Relaxed point defects in InAs (F-43m)

Each is one defect in a periodic cell, named by the atoms that it adds and removes. Nearby atoms may have rearranged, and its site needn't be the most stable one. Unless it was free, the lattice is the bulk crystal's, which may come from another functional.

Ge in place of one As atom (As63GeIn64, charge -1), relaxed in r2SCAN+rVV10:
128
Lattice="-12.165 0 12.165 0 12.165 12.165 -12.165 12.165 0" pbc="T T T"
In -6.075 3.041 3.041
In -9.125 6.092 3.04
In -12.168 9.143 3.047
In -15.187 12.16 3.047
As -4.558 4.566 4.565
As -7.601 7.608 4.565
As -10.63 10.644 4.564
As -13.693 13.701 4.57
In -9.125 3.04 6.092
In -12.168 6.083 6.089
In -6.084 6.083 6.081
In -15.206 9.122 6.083
In -9.132 9.126 6.081
In -18.245 12.161 6.085
In -12.167 12.163 6.064
In -15.209 15.202 6.086
As -7.6 4.566 7.606
As -10.643 7.604 7.603
As -4.562 7.604 7.604
As -13.683 10.644 7.602
As -7.599 10.642 7.598
As -16.728 13.685 7.604
As -10.646 13.685 7.596
As -13.688 16.73 7.6
In -12.164 3.04 9.149
In -15.204 6.078 9.126
In -9.13 6.084 9.123
In -18.248 9.122 9.124
In -12.168 9.119 9.123
In -6.083 9.127 9.125
In -21.286 12.161 9.144
In -15.209 12.161 9.122
In -9.123 12.166 9.116
In -18.247 15.202 9.124
In -12.164 15.206 9.118
In -15.204 18.248 9.126
As -10.623 4.563 10.642
As -7.598 7.599 10.641
As -16.728 10.645 10.648
As -10.642 10.642 10.642
As -4.556 10.642 10.642
As -19.764 13.701 10.64
As -13.688 13.687 10.643
As -7.6 13.683 10.644
As -16.729 16.73 10.641
As -10.646 16.73 10.644
As -13.687 19.772 10.643
As -13.68 7.595 10.65
In -15.182 3.041 12.166
In -18.242 6.084 12.162
In -12.163 6.058 12.166
In -21.285 9.142 12.162
In -15.207 9.119 12.163
In -9.123 9.116 12.166
In -24.289 12.197 12.206
In -18.267 12.163 12.162
In -12.167 12.162 12.163
In -6.071 12.168 12.168
In -21.321 15.169 12.2
In -15.214 15.206 12.167
In -9.121 15.209 12.163
In -18.245 18.249 12.171
In -12.162 18.258 12.168
In -15.204 21.291 12.173
As -13.688 4.564 13.707
As -16.728 7.604 13.687
As -10.644 7.594 13.685
As -19.767 10.642 13.7
As -13.688 10.642 13.688
As -7.6 10.643 13.684
Ge -22.811 13.696 13.684
As -16.736 13.684 13.684
As -10.644 13.685 13.686
As -4.551 13.685 13.69
As -19.763 16.73 13.665
As -13.686 16.729 13.685
As -7.601 16.729 13.688
As -16.725 19.769 13.685
As -10.644 19.779 13.688
As -13.688 22.806 13.673
In -15.207 6.084 15.2
In -18.249 9.126 15.199
In -12.164 9.115 15.206
In -21.33 12.201 15.164
In -15.215 12.166 15.206
In -9.122 12.162 15.209
In -24.3 15.166 15.175
In -18.271 15.204 15.205
In -12.167 15.208 15.209
In -21.291 18.22 15.203
In -15.212 18.248 15.21
In -18.248 21.282 15.209
As -13.689 7.599 16.732
As -16.731 10.641 16.731
As -10.647 10.642 16.73
As -19.77 13.666 16.725
As -13.687 13.683 16.73
As -7.601 13.686 16.73
As -22.83 16.727 16.729
As -16.732 16.718 16.723
As -10.643 16.729 16.729
As -19.775 19.758 16.721
As -13.684 19.766 16.725
As -16.727 22.807 16.725
In -15.204 9.127 18.247
In -18.249 12.175 18.246
In -21.291 15.204 18.223
In -24.322 18.248 18.248
In -18.249 18.243 18.246
In -21.286 21.283 18.248
In -12.163 12.167 18.258
In -15.21 15.207 18.251
As -13.689 10.642 19.774
As -16.726 13.683 19.769
As -10.642 13.685 19.779
As -19.773 16.718 19.763
As -13.681 16.718 19.773
As -22.81 19.768 19.769
As -16.727 19.763 19.769
As -19.771 22.808 19.769
In -15.204 12.176 21.292
In -18.244 15.207 21.285
In -21.286 18.248 21.283
In -24.322 21.29 21.29
As -13.683 13.665 22.813
As -16.723 16.718 22.814
As -19.771 19.766 22.812
As -22.823 22.805 22.808

Ge in place of one As atom (As63GeIn64, charge +1), relaxed in r2SCAN+rVV10:
128
Lattice="-12.165 0 12.165 0 12.165 12.165 -12.165 12.165 0" pbc="T T T"
In -9.125 6.089 3.04
In -12.163 9.142 3.046
In -6.083 9.124 3.046
In -15.182 12.175 3.032
As -13.659 13.7 4.542
As -4.557 4.554 4.559
As -7.597 7.593 4.568
As -10.627 10.633 4.57
In -6.083 0.005 6.078
In -3.03 3.045 6.076
In -12.167 6.083 6.086
In -6.078 6.08 6.085
In -15.201 9.131 6.08
In -9.119 9.121 6.085
In -12.153 12.172 6.067
In -6.076 12.167 6.09
As -7.606 4.555 7.606
As -10.647 7.603 7.601
As -4.561 7.598 7.604
As -7.599 10.637 7.603
As -13.682 10.653 7.597
As -16.725 13.68 7.604
As -10.638 13.685 7.599
As -13.68 16.721 7.603
In -12.174 3.038 9.136
In -6.089 3.045 9.132
In -15.207 6.086 9.122
In -9.125 6.096 9.116
In -3.042 6.081 9.124
In -18.25 9.131 9.128
In -12.163 9.135 9.118
In -6.081 9.128 9.126
In 0 9.122 9.124
In -21.296 12.172 9.142
In -15.202 12.17 9.128
In -9.119 12.168 9.121
In -12.156 15.207 9.125
As -10.646 4.574 10.634
As -13.693 7.617 10.637
As -7.603 7.598 10.645
As -10.642 10.645 10.644
As -4.558 10.638 10.645
As -16.733 10.653 10.648
As -13.682 13.687 10.647
As -7.6 13.684 10.644
As -16.728 16.72 10.65
As -10.642 16.728 10.647
As -13.687 19.758 10.642
As -19.787 13.698 10.666
In -15.188 3.038 12.159
In -9.17 3.07 12.204
In -18.242 6.082 12.163
In -12.175 6.099 12.155
In -6.077 6.094 12.167
In -21.283 9.142 12.168
In -15.212 9.135 12.167
In -9.124 9.128 12.166
In -24.3 12.194 12.189
In -18.265 12.172 12.177
In -12.163 12.167 12.167
In -6.076 12.168 12.163
In -15.206 15.206 12.173
In -9.121 15.209 12.164
In -12.16 18.255 12.17
In -15.205 21.286 12.165
As -13.691 4.574 13.688
As -16.729 7.605 13.683
As -10.643 7.599 13.686
As -19.763 10.637 13.705
As -13.686 10.646 13.688
As -7.601 10.645 13.684
Ge -22.812 13.664 13.687
As -16.732 13.685 13.69
As -10.643 13.686 13.686
As -4.553 13.685 13.683
As -19.763 16.736 13.686
As -13.684 16.728 13.688
As -7.603 16.728 13.685
As -16.726 19.766 13.691
As -10.642 19.773 13.688
As -13.688 22.797 13.671
In -12.115 3.078 15.168
In -15.213 6.097 15.206
In -12.164 9.128 15.206
In -6.073 9.138 15.206
In -21.316 12.202 15.186
In -15.211 12.168 15.21
In -9.124 12.168 15.205
In -18.262 15.204 15.215
In -12.166 15.209 15.209
In -6.081 15.207 15.199
In -15.207 18.248 15.21
In -21.276 18.266 15.217
As -13.684 7.599 16.728
As -16.727 10.638 16.731
As -10.645 10.645 16.728
As -19.759 13.662 16.737
As -13.686 13.683 16.729
As -7.604 13.688 16.724
As -22.804 16.743 16.74
As -16.73 16.722 16.728
As -10.645 16.728 16.727
As -19.757 19.784 16.735
As -13.683 19.765 16.727
As -16.715 22.82 16.725
In -15.205 9.129 18.248
In -21.276 15.205 18.238
In -15.209 15.207 18.25
In -9.13 15.207 18.248
In -18.244 18.251 18.25
In -12.161 6.098 18.258
In -9.122 9.136 18.255
In -12.167 12.167 18.252
As -13.686 10.638 19.771
As -16.726 13.682 19.769
As -10.646 13.684 19.774
As -19.763 16.723 19.769
As -13.687 16.722 19.771
As -22.801 19.769 19.772
As -16.726 19.774 19.769
As -19.767 22.819 19.775
In -15.21 12.168 21.285
In -18.242 15.207 21.289
In -21.283 18.249 21.289
As -13.69 13.659 22.804
As -16.719 16.721 22.81
As -19.766 19.765 22.813
As -22.821 22.795 22.805

Ge in place of one As atom (As63GeIn64, atomic moments summing to 0.6 μB), relaxed in r2SCAN+rVV10:
128
Lattice="-12.165 0 12.165 0 12.165 12.165 -12.165 12.165 0" pbc="T T T"
In -6.081 3.042 3.037
In -9.126 6.092 3.039
In -12.168 9.143 3.046
In -6.082 9.125 3.04
In -15.193 12.164 3.038
As -4.56 4.561 4.561
As -7.6 7.602 4.565
As -10.629 10.638 4.567
As -13.68 13.694 4.556
In -9.128 3.042 6.085
In -3.039 3.043 6.08
In -12.168 6.083 6.087
In -6.082 6.084 6.082
In -15.204 9.124 6.081
In -9.125 9.124 6.083
In -12.161 12.165 6.07
As -7.603 4.561 7.604
As -10.645 7.604 7.601
As -4.562 7.602 7.603
As -13.683 10.645 7.602
As -7.6 10.642 7.6
As -16.727 13.68 7.603
As -10.645 13.685 7.599
As -13.685 16.725 7.602
In -12.17 3.04 9.141
In -6.086 3.043 9.126
In -15.207 6.081 9.124
In -9.126 6.092 9.118
In -3.042 6.083 9.123
In -18.25 9.124 9.127
In -12.165 9.123 9.123
In -6.082 9.13 9.124
In 0.001 9.123 9.123
In -21.292 12.164 9.137
In -15.204 12.163 9.126
In -9.122 12.167 9.118
In -12.161 15.207 9.123
As -10.633 4.568 10.637
As -13.686 7.603 10.644
As -7.601 7.601 10.642
As -16.729 10.645 10.647
As -10.642 10.644 10.643
As -4.558 10.642 10.642
As -13.685 13.687 10.646
As -7.601 13.684 10.644
As -16.728 16.725 10.645
As -10.644 16.73 10.646
As -13.689 19.765 10.642
As -19.775 13.694 10.651
In -15.189 3.039 12.161
In -9.16 3.038 12.2
In -18.244 6.083 12.162
In -12.167 6.077 12.163
In -6.077 6.091 12.167
In -21.285 9.142 12.163
In -15.207 9.124 12.166
In -9.123 9.123 12.165
In -3.041 9.124 12.166
In -24.299 12.196 12.194
In -18.261 12.165 12.169
In -12.165 12.165 12.165
In -6.076 12.168 12.164
In -15.208 15.207 12.171
In -9.122 15.209 12.164
In -12.161 18.258 12.169
As -13.691 4.567 13.697
As -16.729 7.604 13.685
As -10.645 7.599 13.686
As -19.764 10.639 13.701
As -13.687 10.644 13.688
As -7.601 10.645 13.684
Ge -22.811 13.674 13.684
As -16.733 13.685 13.686
As -10.644 13.687 13.686
As -4.555 13.685 13.686
As -19.762 16.733 13.675
As -13.684 16.73 13.686
As -7.603 16.73 13.686
As -16.725 19.768 13.687
As -10.644 19.779 13.687
As -13.691 22.802 13.672
In -15.211 6.091 15.203
In -12.165 9.123 15.207
In -6.082 9.123 15.206
In -21.321 12.199 15.176
In -15.212 12.168 15.208
In -9.124 12.165 15.206
In -24.294 15.202 15.172
In -18.265 15.204 15.211
In -12.167 15.209 15.209
In -21.288 18.241 15.208
In -15.21 18.248 15.209
As -13.688 7.6 16.729
As -16.73 10.642 16.73
As -10.647 10.645 16.729
As -19.764 13.666 16.731
As -13.687 13.684 16.729
As -7.604 13.687 16.726
As -22.821 16.733 16.735
As -16.73 16.721 16.726
As -10.644 16.73 16.727
As -19.768 19.766 16.728
As -13.683 19.765 16.725
As -16.726 22.808 16.725
In -15.206 9.13 18.247
In -9.125 9.123 18.248
In -6.085 12.163 18.246
In -21.285 15.203 18.232
In -18.247 18.246 18.249
In -12.163 6.092 18.253
In -18.245 12.173 18.251
In -12.167 12.168 18.254
In -15.209 15.208 18.251
As -13.688 10.641 19.772
As -16.727 13.685 19.768
As -10.645 13.685 19.775
As -19.77 16.721 19.765
As -13.684 16.722 19.771
As -22.808 19.768 19.77
As -16.727 19.769 19.769
As -19.77 22.808 19.77
In -15.209 12.172 21.286
In -18.245 15.207 21.286
In -21.286 18.248 21.286
As -13.689 13.664 22.806
As -16.724 16.721 22.811
As -19.77 19.765 22.812
As -22.824 22.801 22.804
